Relaxed surfaces of Ni4GeSi3 (Pm)

Miller indices refer to the conventional cell with roughly a = 5.2 Å, b = 3.3 Å, c = 5.6 Å, beta = 90.2°. A slab's termination, or an adsorbate's site, needn't be the most stable one. Unless it was free, the lattice is the bulk crystal's, which may come from another functional.

A (001) slab (4 Ge, 16 Ni and 12 Si atoms), relaxed in RPBE with the first 16 atoms held:
32
Lattice="5.2823 0 0 0 6.796 0 0 0 24.4693" pbc="T T F"
Si 1.43 5.097 5.835
Si 0.704 1.701 6.249
Ni 2.479 0.228 6.466
Ni 2.48 3.175 6.473
Ni 5.223 3.704 6.964
Ni 5.224 6.489 6.958
Si 3.808 1.699 7.529
Si 3.456 5.099 7.581
Si 1.628 3.417 8.608
Si 1.63 6.777 8.602
Ni 0.072 1.699 9.15
Ni 0.072 5.097 9.15
Ni 2.62 1.699 9.871
Ni 2.62 5.097 9.871
Ge 4.315 0 10.491
Ge 4.315 3.398 10.491
Si 1.019 1.708 11.507
Si 0.975 5.09 11.482
Ni 2.593 6.773 12.122
Ni 2.584 3.419 12.153
Ni 0.025 0.008 12.746
Ni 5.23 3.391 12.769
Si 3.657 1.668 13.358
Si 3.672 5.127 13.385
Si 1.832 0.001 14.422
Si 1.416 3.403 14.46
Ni 0.07 1.445 14.928
Ni 0.074 5.36 14.936
Ni 2.781 1.94 15.453
Ni 2.779 4.856 15.474
Ge 4.61 3.396 16.201
Ge 3.948 0.003 16.315

A (001) slab with Cl added as an adsorbate (1 Cl, 8 Ge, 32 Ni and 24 Si atoms), relaxed in RPBE with the first 32 atoms held:
65
Lattice="5.2823 6.796 0 -5.2823 6.796 0 0 0 24.4693" pbc="T T F"
Ge -1.336 6.796 5.66
Ge 3.946 6.796 5.66
Ge -0.69 3.399 5.767
Ge -0.69 10.195 5.767
Ni -2.518 4.865 6.498
Ni 2.765 4.865 6.498
Ni -2.514 8.726 6.512
Ni 2.768 8.726 6.512
Ni 0.056 1.451 7.037
Ni 0.054 5.348 7.043
Ni 0.056 8.247 7.037
Ni 0.054 12.144 7.043
Si 1.417 3.4 7.504
Si 1.417 10.196 7.504
Si -3.471 6.796 7.56
Si 1.811 6.796 7.56
Si -1.646 5.11 8.6
Si 3.636 5.11 8.6
Si -1.64 8.479 8.61
Si 3.642 8.479 8.61
Ni -0.034 3.398 9.188
Ni -0.034 6.796 9.188
Ni 5.248 6.796 9.188
Ni -0.034 10.194 9.188
Ni 2.574 3.398 9.867
Ni -2.708 6.796 9.867
Ni 2.574 6.796 9.867
Ni 2.574 10.194 9.867
Si 0.968 1.699 10.491
Si 0.968 5.097 10.491
Si 0.968 8.495 10.491
Si 0.968 11.893 10.491
Ge -0.996 3.384 11.495
Ge -0.992 6.801 11.463
Ge 4.308 6.809 11.468
Ge -1.015 10.189 11.492
Ni -2.672 5.083 12.118
Ni 2.609 5.135 12.118
Ni -2.68 8.489 12.15
Ni 2.61 8.487 12.181
Ni 0.114 1.695 12.827
Ni 0.026 5.11 12.8
Ni 0.072 8.49 12.761
Ni 0.027 11.89 12.8
Si 1.62 3.448 13.352
Si -3.663 6.75 13.37
Si 1.59 6.779 13.409
Si 1.591 10.213 13.389
Si -1.814 5.106 14.402
Si 3.468 5.1 14.401
Si 3.832 8.497 14.46
Si -1.258 8.497 14.604
Ni -0.045 3.723 15.016
Ni -0.036 10.475 15.046
Ni -0.048 13.274 15.026
Ni -0.038 6.52 15.06
Ni -2.773 7.041 15.479
Ni 2.473 7.055 15.525
Ni 2.474 9.948 15.512
Ni -2.772 9.961 15.466
Si 0.738 1.705 15.651
Si -3.818 5.096 16.13
Si 1.468 5.103 16.132
Si 0.726 8.502 16.191
Cl 0.351 8.508 18.268

A (001) slab with Cl added as an adsorbate (1 Cl, 8 Ge, 32 Ni and 24 Si atoms), relaxed in RPBE with the first 32 atoms held:
65
Lattice="5.2823 6.796 0 -5.2823 6.796 0 0 0 24.4693" pbc="T T F"
Ge -1.336 6.796 5.66
Ge 3.946 6.796 5.66
Ge -0.69 3.399 5.767
Ge -0.69 10.195 5.767
Ni -2.518 4.865 6.498
Ni 2.765 4.865 6.498
Ni -2.514 8.726 6.512
Ni 2.768 8.726 6.512
Ni 0.056 1.451 7.037
Ni 0.054 5.348 7.043
Ni 0.056 8.247 7.037
Ni 0.054 12.144 7.043
Si 1.417 3.4 7.504
Si 1.417 10.196 7.504
Si -3.471 6.796 7.56
Si 1.811 6.796 7.56
Si -1.646 5.11 8.6
Si 3.636 5.11 8.6
Si -1.64 8.479 8.61
Si 3.642 8.479 8.61
Ni -0.034 3.398 9.188
Ni -0.034 6.796 9.188
Ni 5.248 6.796 9.188
Ni -0.034 10.194 9.188
Ni 2.574 3.398 9.867
Ni -2.708 6.796 9.867
Ni 2.574 6.796 9.867
Ni 2.574 10.194 9.867
Si 0.968 1.699 10.491
Si 0.968 5.097 10.491
Si 0.968 8.495 10.491
Si 0.968 11.893 10.491
Ge -1.005 3.389 11.489
Ge -0.981 6.809 11.463
Ge 4.307 6.805 11.461
Ge -0.997 10.181 11.486
Ni -2.677 5.11 12.133
Ni 2.611 5.104 12.108
Ni -2.671 8.499 12.148
Ni 2.615 8.476 12.146
Ni 0.093 1.701 12.828
Ni 0.017 5.103 12.781
Ni 0.099 8.487 12.829
Ni 0.02 11.894 12.78
Si -3.688 6.774 13.348
Si 1.602 10.22 13.329
Si 1.603 3.443 13.364
Si 1.609 6.751 13.38
Si -1.848 5.108 14.427
Si 3.443 5.094 14.395
Si -1.491 8.494 14.428
Si 3.783 8.491 14.424
Ni -0.082 3.715 15.002
Ni -0.075 6.48 15.012
Ni -0.075 10.483 14.998
Ni -0.083 13.304 15.008
Ni 2.46 3.174 15.496
Ni -2.844 7.019 15.473
Ni 2.466 7.011 15.512
Ni 2.45 9.992 15.459
Si 0.676 1.71 15.71
Si 0.696 8.49 15.691
Si 1.412 5.091 16.154
Si 1.316 11.895 16.173
Cl -3.813 5.096 18.278

A (001) slab with OH added as an adsorbate (8 Ge, 1 H, 32 Ni, 1 O and 24 Si atoms), relaxed in RPBE with the first 32 atoms held:
66
Lattice="5.2823 6.796 0 -5.2823 6.796 0 0 0 24.4693" pbc="T T F"
Ge -1.336 6.796 5.66
Ge 3.946 6.796 5.66
Ge -0.69 3.399 5.767
Ge -0.69 10.195 5.767
Ni -2.518 4.865 6.498
Ni 2.765 4.865 6.498
Ni -2.514 8.726 6.512
Ni 2.768 8.726 6.512
Ni 0.056 1.451 7.037
Ni 0.054 5.348 7.043
Ni 0.056 8.247 7.037
Ni 0.054 12.144 7.043
Si 1.417 3.4 7.504
Si 1.417 10.196 7.504
Si -3.471 6.796 7.56
Si 1.811 6.796 7.56
Si -1.646 5.11 8.6
Si 3.636 5.11 8.6
Si -1.64 8.479 8.61
Si 3.642 8.479 8.61
Ni -0.034 3.398 9.188
Ni -0.034 6.796 9.188
Ni 5.248 6.796 9.188
Ni -0.034 10.194 9.188
Ni 2.574 3.398 9.867
Ni -2.708 6.796 9.867
Ni 2.574 6.796 9.867
Ni 2.574 10.194 9.867
Si 0.968 1.699 10.491
Si 0.968 5.097 10.491
Si 0.968 8.495 10.491
Si 0.968 11.893 10.491
Ge -1.015 3.397 11.49
Ge -0.974 6.812 11.468
Ge 4.292 6.798 11.461
Ge -0.998 10.177 11.495
Ni -2.674 5.138 12.119
Ni 2.61 5.084 12.116
Ni -2.676 8.484 12.182
Ni 2.608 8.487 12.156
Ni 0.071 1.696 12.757
Ni 0.025 5.098 12.798
Ni 0.116 8.493 12.831
Ni 0.024 11.901 12.798
Si 1.587 3.42 13.38
Si 1.622 6.748 13.373
Si -3.701 6.777 13.408
Si 1.625 10.244 13.351
Si -1.817 5.107 14.404
Si 3.466 5.095 14.403
Si -1.444 8.493 14.47
Si -1.297 1.698 14.566
Ni -0.046 3.666 15.037
Ni -0.046 6.477 15.026
Ni -0.043 10.511 15.01
Ni -0.051 13.323 15.059
Ni 2.512 7.024 15.488
Ni -2.824 7.064 15.52
Ni -2.823 9.935 15.501
Ni 2.512 9.971 15.472
Si 0.75 8.497 15.65
Si -3.822 5.11 16.127
Si 1.458 5.081 16.127
Si 0.7 1.709 16.195
O 0.386 1.786 17.843
H 0.262 0.927 18.275

A (001) slab (8 Ge, 32 Ni and 24 Si atoms), relaxed in RPBE with the first 32 atoms held:
64
Lattice="5.2823 6.796 0 -5.2823 6.796 0 0 0 24.4693" pbc="T T F"
Ge -1.336 6.796 5.66
Ge 3.946 6.796 5.66
Ge -0.69 3.399 5.767
Ge -0.69 10.195 5.767
Ni -2.518 4.865 6.498
Ni 2.765 4.865 6.498
Ni -2.514 8.726 6.512
Ni 2.768 8.726 6.512
Ni 0.056 1.451 7.037
Ni 0.054 5.348 7.043
Ni 0.056 8.247 7.037
Ni 0.054 12.144 7.043
Si 1.417 3.4 7.504
Si 1.417 10.196 7.504
Si -3.471 6.796 7.56
Si 1.811 6.796 7.56
Si -1.646 5.11 8.6
Si 3.636 5.11 8.6
Si -1.64 8.479 8.61
Si 3.642 8.479 8.61
Ni -0.034 3.398 9.188
Ni -0.034 6.796 9.188
Ni 5.248 6.796 9.188
Ni -0.034 10.194 9.188
Ni 2.574 3.398 9.867
Ni -2.708 6.796 9.867
Ni 2.574 6.796 9.867
Ni 2.574 10.194 9.867
Si 0.968 1.699 10.491
Si 0.968 5.097 10.491
Si 0.968 8.495 10.491
Si 0.968 11.893 10.491
Ge -1 3.386 11.489
Ge -0.981 6.807 11.463
Ge 4.3 6.808 11.463
Ge -0.998 10.183 11.488
Ni -2.673 5.105 12.111
Ni 2.61 5.104 12.11
Ni -2.669 8.492 12.156
Ni 2.612 8.492 12.159
Ni 0.098 1.694 12.823
Ni 0.019 5.101 12.787
Ni 0.1 8.49 12.824
Ni 0.019 11.901 12.787
Si 1.603 3.438 13.365
Si -3.674 6.759 13.379
Si 1.605 6.757 13.376
Si 1.6 10.236 13.362
Si -1.844 5.102 14.392
Si 3.438 5.108 14.393
Si -1.488 8.501 14.429
Si 3.799 8.501 14.437
Ni -0.075 3.715 15.006
Ni -0.079 6.491 15.013
Ni -0.079 10.514 15.009
Ni -0.075 13.288 15.01
Ni 2.472 3.187 15.5
Ni -2.81 7.026 15.511
Ni 2.463 7.031 15.507
Ni 2.463 9.979 15.496
Si 0.701 1.707 15.683
Si 0.69 8.504 15.69
Si -3.865 5.105 16.138
Si 1.417 5.103 16.138
